Relaxed surfaces of ZnPd5CoS2 (I-4m2)

Miller indices refer to the conventional cell with roughly a = 3.8 Å, c = 17.6 Å. A slab's termination, or an adsorbate's site, needn't be the most stable one. Unless it was free, the lattice is the bulk crystal's, which may come from another functional.

A (001) slab (4 Co, 20 Pd, 8 S and 4 Zn atoms), relaxed in PBEsol with the first 18 atoms held:
36
Lattice="3.8379 0 0 0 7.6758 0 0 0 31.0765" pbc="T T F"
Pd 0 0 11.592
Zn 1.919 1.919 11.592
Pd 0 3.838 11.592
Zn 1.919 5.757 11.592
Pd 1.919 0 13.5
Pd 1.919 3.838 13.5
Pd 0 1.919 13.628
Pd 0 5.757 13.628
S 0 0 15.032
S 0 3.838 15.032
Co 1.919 0 16.045
Co 1.919 3.838 16.045
S 1.919 1.919 17.058
S 1.919 5.757 17.058
Pd 0 1.919 18.462
Pd 0 5.757 18.462
Pd 1.919 0 18.589
Pd 1.919 3.838 18.589
S 1.919 0.281 7.268
S 0 5.005 7.62
Co 1.919 5.834 7.695
Co 0 7.396 7.83
Pd 1.919 3.84 9.55
Pd 1.919 0.061 9.644
Pd 0 1.939 9.635
Pd 0 5.744 9.785
Zn 0 0 20.493
Pd 1.919 1.919 20.503
Zn 0 3.838 20.493
Pd 1.919 5.757 20.503
Pd 1.919 0 22.469
Pd 0 1.919 22.475
Pd 1.919 3.838 22.469
Pd 0 5.757 22.474
S 1.919 1.919 23.768
S 1.919 5.757 23.767
